Relaxed crystal structures

ZrNb5C4 (C2/m), relaxed in r2SCAN:
{"group": "C2/m", "cell": {"a": 13.815, "b": 3.164, "c": 6.38, "beta": 104.6}, "sites": [["Zr", "2a", 0, 0, 0], ["Nb", "2c", 0, 0, 0.5], ["Nb", "4i", 0.331, 0, 0.6744], ["Nb", "4i", 0.3352, 0, 0.1533], ["C", "4i", 0.1707, 0, 0.089], ["C", "4i", 0.4946, 0, 0.7364]]}

ZrNbHgC (P-3m1), relaxed in r2SCAN:
{"group": "P-3m1", "cell": {"a": 3.296, "c": 14.399}, "sites": [["Zr", "2d", "1/3", "2/3", 0.0876], ["Nb", "2d", "1/3", "2/3", 0.4242], ["Hg", "2d", "1/3", "2/3", 0.7413], ["C", "1a", 0, 0, 0], ["C", "1b", 0, 0, 0.5]]}

ZrNbSi (I4/mmm), relaxed in PBEsol:
{"group": "I4/mmm", "cell": {"a": 3.797, "c": 14.703}, "sites": [["Nb", "4c", 0, 0.5, 0], ["Zr", "4e", 0, 0, 0.3219], ["Si", "4e", 0, 0, 0.1339]]}

ZrNb3In2C2 (P3m1), relaxed in r2SCAN:
{"group": "P3m1", "cell": {"a": 3.212, "c": 14.651}, "sites": [["Zr", "1a", 0, 0, 0], ["Nb", "1a", 0, 0, 0.339], ["Nb", "1b", "1/3", "2/3", 0.5001], ["Nb", "1b", "1/3", "2/3", 0.829], ["In", "1a", 0, 0, 0.6645], ["In", "1b", "1/3", "2/3", 0.1742], ["C", "1c", "2/3", "1/3", 0.4192], ["C", "1c", "2/3", "1/3", 0.9101]]}

ZrNbHgC (P63mc), relaxed in r2SCAN:
{"group": "P6_3mc", "cell": {"a": 3.274, "c": 14.483}, "sites": [["Zr", "2b", "1/3", "2/3", 0.0871], ["Nb", "2b", "1/3", "2/3", 0.4211], ["Hg", "2b", "1/3", "2/3", 0.7565], ["C", "2a", 0, 0, -0.0014]]}
